Relaxed structures from a DFT study of an O vacancy holding one H in amorphous InGaZnO4 of low density (5.24 g/cm³)

They can include metastable forms and reference structures, such as a clean host or a free molecule. Learned potentials proposed many of the starting structures, and made any amorphous part.

A periodic cell (Ga24HIn24O95Zn24, charge +1), relaxed in r2SCAN:
168
Lattice="13.4327 0 0 0 13.4327 0 0 0 13.4327" pbc="T T T"
O 2.943 0.189 0.153
O 3.719 5.987 0.211
Zn 6.982 12.923 0.198
O 1.753 2.826 0.4
Ga 3.435 1.945 0.472
H 9.372 12.29 0.508
Zn 7.365 3.852 0.646
In 5.607 6.884 0.739
O 9.788 8.539 0.806
In 1.448 10.018 0.792
Ga 8.136 9.458 0.913
O 12.758 9.816 0.868
O 13.117 5.011 1.005
In 9.472 6.558 1.102
O 3.227 10.641 1.539
In 4.188 12.562 1.456
Ga 1.005 3.907 1.728
In 13.012 7.143 1.688
O 7.227 7.878 1.713
O 8.446 5.022 1.785
Zn 2.891 6.547 1.869
O 4.25 1.423 2
O 6.403 13.171 2.089
O 7.033 2.795 2.249
O 1.474 7.875 2.155
Zn 11.699 4.206 2.548
O 11.19 6.117 2.513
O 8.415 10.497 2.465
Ga 5.933 1.483 2.714
O 2.169 4.902 2.699
Ga 12.474 10.181 2.669
O 4.626 7.25 2.76
O 13.257 3.035 2.855
O 5.596 10.175 2.853
O 0.811 10.641 3.044
Ga 6.117 8.43 3.08
O 10.256 3.219 3.256
O 12.324 8.396 3.317
Ga 3.827 10.45 3.288
In 8.234 3.949 3.535
O 11.234 11.152 3.541
In 6.969 11.654 3.456
O 3.491 12.327 3.527
Zn 1.339 8.847 3.84
Ga 10.992 7.26 4.005
O 9.29 7.901 3.97
Zn 1.49 12.19 4.118
O 0.117 0.159 4.165
In 9.57 10.015 4.207
Ga 0.147 1.987 4.348
O 5.852 1.205 4.52
Zn 2.208 4.428 4.527
O 3.317 9.198 4.505
Zn 11.936 12.614 4.63
Ga 10.392 2.171 4.721
O 7.05 5.164 4.688
O 6.301 8.07 4.857
O 1.745 2.596 5.028
Zn 7.878 6.9 5.001
Zn 4.413 13.245 5.006
O 10.387 0.355 5.07
In 4.362 7.303 5.051
O 8.351 11.478 5.097
O 8.615 2.591 5.214
O 5.691 11.818 5.197
O 12.094 2.509 5.474
O 4.014 5.231 5.516
O 11.475 6.726 5.681
O 0.956 8.691 5.672
Ga 7.089 1.755 5.762
O 2.069 11.665 5.916
O 1.188 5.333 5.99
O 10.328 9.485 6.144
Zn 5.964 4.786 6.192
In 0.012 7.003 6.177
O 12.327 11.827 6.416
Ga 7.061 11.883 6.37
In 2.663 9.72 6.572
Ga 9.541 0.165 6.672
O 7.691 0.261 6.691
O 3.828 0.635 6.67
Zn 2.119 1.712 6.667
O 8.561 6.664 6.758
O 6.078 2.866 6.856
Zn 10.141 7.694 6.915
O 3.616 7.818 6.982
In 2.834 5.044 7.24
Ga 11.032 10.794 7.15
In 0.673 12.146 7.386
O 0.564 0.931 7.486
In 12.321 2.208 7.518
Ga 4.72 1.978 7.638
O 9.951 12.183 7.808
O 10.182 1.484 7.877
O 3.177 3.052 7.958
O 5.854 5.553 8.026
O 6.951 11.343 8.067
O 12.919 7.46 8.199
O 1.146 10.083 8.16
O 3.991 10.822 8.171
Zn 3.768 12.776 8.21
In 7.523 6.958 8.477
O 12.858 3.877 8.644
O 11.51 9.947 8.754
O 2.175 6.03 8.885
Ga 13.189 9.137 8.893
In 4.241 7.336 8.958
O 9.469 7.923 8.958
O 6.071 8.283 8.992
Zn 5.723 10.17 9.04
O 1.965 12.614 9.018
Zn 8.356 11.976 9.094
O 4.604 1.01 9.242
Zn 6.764 4.218 9.18
In 13.404 5.77 9.264
Zn 11.158 13.273 9.26
O 7.499 2.375 9.446
Ga 9.211 1.809 9.51
Zn 0.57 0.541 9.599
O 12.263 1.529 9.602
O 12.775 12.336 9.627
In 2.539 10.638 9.77
Ga 10.119 9.388 9.901
O 8.171 5.506 10.058
In 3.469 2.451 10.211
Ga 11.89 3.312 10.229
O 3.357 8.829 10.252
O 9.408 13.417 10.256
O 5.251 3.689 10.373
O 11.609 5.359 10.394
O 9.041 10.761 10.419
O 10.093 3.055 10.489
In 9.921 6.574 10.636
O 0.24 9.452 10.649
Zn 2.345 5.689 10.845
O 6.08 10.73 10.872
O 4.081 6.454 10.989
O 2.196 3.785 11.05
O 3.456 12.07 11.132
O 1.613 1.148 11.239
In 6.398 2.062 11.254
O 0.572 6.204 11.25
O 10.741 8.405 11.291
In 12.872 11.25 11.374
Zn 8.904 4.16 11.623
Ga 9.607 12.04 11.63
Ga 5.22 12.128 11.617
O 6.335 0.149 11.857
O 12.799 3.369 11.891
Zn 0.484 8.016 11.952
Ga 3.671 8.131 11.963
Ga 1.064 2.772 12.09
Ga 2.177 12.967 12.099
In 4.709 4.74 12.201
O 11.084 11.204 12.306
O 4.386 2.594 12.49
O 7.802 2.898 12.485
In 12.283 5.405 12.466
O 10.026 5.575 12.624
Zn 6.484 9.894 12.62
O 1.02 11.652 12.611
O 2.095 8.585 12.818
O 5.193 8.464 12.875
Zn 11.232 9.129 13.078
O 6.435 5.302 13.157
O 12.452 7.404 13.161
O 8.854 12.657 13.211
O 5.447 11.681 13.428

A periodic cell (Ga24HIn24O95Zn24, charge +1), relaxed in HSE06:
168
Lattice="13.4327 0 0 0 13.4327 0 0 0 13.4327" pbc="T T T"
O 5.431 11.696 0.001
O 2.951 0.191 0.154
O 3.72 6.023 0.188
Zn 6.973 12.924 0.198
O 1.741 2.811 0.383
Ga 3.431 1.948 0.462
H 9.37 12.325 0.498
Zn 7.366 3.871 0.665
In 5.594 6.917 0.737
O 9.776 8.507 0.812
In 1.444 10.034 0.784
Ga 8.131 9.443 0.919
O 12.766 9.819 0.858
O 13.111 4.991 1
In 9.507 6.531 1.091
O 3.209 10.654 1.55
In 4.18 12.566 1.458
Ga 0.993 3.88 1.714
In 13.017 7.117 1.69
O 7.198 7.884 1.724
O 8.481 5.018 1.795
Zn 2.896 6.514 1.876
O 4.268 1.422 1.976
O 6.41 13.168 2.098
O 1.461 7.819 2.178
O 7.034 2.8 2.258
Zn 11.691 4.183 2.537
O 11.204 6.107 2.522
O 8.415 10.485 2.468
Ga 5.94 1.48 2.708
O 2.182 4.85 2.675
Ga 12.476 10.169 2.655
O 13.252 3.014 2.844
O 4.615 7.247 2.764
O 5.586 10.172 2.872
O 0.809 10.627 3.035
Ga 6.095 8.425 3.088
O 10.252 3.201 3.257
O 12.322 8.388 3.293
Ga 3.821 10.455 3.291
In 6.972 11.64 3.443
In 8.243 3.939 3.534
O 11.24 11.135 3.534
O 3.492 12.33 3.523
Zn 1.335 8.839 3.833
Ga 11.002 7.261 4.002
O 9.308 7.911 3.994
Zn 1.487 12.184 4.105
O 0.113 0.151 4.152
In 9.575 10.017 4.202
Ga 0.14 1.974 4.339
O 5.855 1.224 4.512
Zn 2.198 4.421 4.513
O 3.314 9.201 4.507
Zn 11.931 12.603 4.627
Ga 10.393 2.163 4.722
O 7.091 5.148 4.7
O 6.284 8.054 4.857
O 1.727 2.594 5.025
Zn 7.877 6.903 5.009
Zn 4.434 13.259 4.992
O 10.392 0.353 5.077
In 4.354 7.321 5.072
O 8.35 11.468 5.071
O 8.62 2.579 5.21
O 5.712 11.838 5.184
O 12.093 2.497 5.476
O 4.02 5.264 5.534
O 11.487 6.743 5.679
O 0.965 8.663 5.67
Ga 7.095 1.749 5.757
O 2.052 11.642 5.911
O 1.194 5.348 5.972
O 10.326 9.509 6.143
Zn 5.983 4.78 6.196
In 0.01 6.999 6.19
O 12.342 11.821 6.423
Ga 7.081 11.879 6.351
In 2.637 9.711 6.567
Ga 9.551 0.179 6.679
O 7.705 0.255 6.677
O 3.821 0.643 6.656
Zn 2.11 1.723 6.667
O 6.081 2.848 6.849
O 8.548 6.704 6.774
Zn 10.132 7.717 6.903
O 3.617 7.845 6.998
In 2.822 5.049 7.226
Ga 11.042 10.799 7.156
In 0.682 12.146 7.377
O 0.556 0.931 7.481
In 12.328 2.218 7.516
Ga 4.704 1.989 7.618
O 9.975 12.198 7.808
O 10.181 1.5 7.875
O 3.181 3.074 7.936
O 5.906 5.544 8.028
O 6.993 11.322 8.039
O 12.948 7.463 8.207
O 1.152 10.083 8.18
O 4.005 10.834 8.167
Zn 3.759 12.789 8.19
In 7.522 6.964 8.493
O 12.827 3.9 8.631
O 11.507 9.935 8.75
O 2.161 6.021 8.863
Ga 13.191 9.143 8.91
In 4.22 7.376 8.973
O 9.463 7.924 8.979
O 6.06 8.278 8.997
Zn 5.753 10.18 9.027
O 1.963 12.607 8.996
Zn 8.384 11.965 9.08
O 4.583 1.039 9.226
Zn 6.791 4.225 9.195
In 13.39 5.775 9.27
Zn 11.172 13.28 9.272
Ga 9.223 1.808 9.51
O 7.513 2.375 9.473
Zn 0.567 0.528 9.602
O 12.267 1.542 9.58
In 2.576 10.654 9.747
O 12.774 12.337 9.676
Ga 10.122 9.384 9.91
O 8.188 5.523 10.075
In 3.51 2.481 10.218
Ga 11.891 3.316 10.222
O 3.324 8.832 10.267
O 9.421 13.423 10.259
O 5.277 3.701 10.402
O 11.608 5.37 10.401
O 9.06 10.77 10.421
O 10.103 3.05 10.487
In 9.926 6.578 10.643
O 0.179 9.439 10.675
Zn 2.337 5.641 10.81
O 6.073 10.77 10.862
O 2.158 3.739 10.999
O 4.054 6.449 10.975
O 3.434 12.068 11.141
O 0.575 6.193 11.244
O 1.572 1.111 11.259
In 6.425 2.082 11.273
O 10.712 8.401 11.308
In 12.872 11.246 11.405
Zn 8.938 4.152 11.635
Ga 9.616 12.046 11.633
Ga 5.197 12.14 11.63
O 6.273 0.188 11.886
O 12.798 3.369 11.879
Zn 0.484 8.003 11.959
Ga 3.647 8.114 11.975
Ga 1.051 2.739 12.076
Ga 2.161 12.96 12.119
In 4.727 4.77 12.21
O 11.084 11.218 12.316
O 4.359 2.637 12.489
O 7.807 2.92 12.501
In 12.295 5.398 12.461
O 10.051 5.567 12.628
Zn 6.487 9.888 12.588
O 1.01 11.651 12.641
O 5.187 8.458 12.842
O 2.084 8.59 12.834
Zn 11.222 9.112 13.093
O 6.419 5.319 13.195
O 12.455 7.382 13.175
O 8.848 12.674 13.199
